Relaxed crystal structures

FeCrO3 (R3c), relaxed in r2SCAN:
{"group": "R3c", "cell": {"a": 5.003, "c": 13.551}, "sites": [["Fe", "6a", 0, 0, 0.143], ["Cr", "6a", 0, 0, 0.3484], ["O", "18b", -0.0091, 0.3007, 0.2527]]}
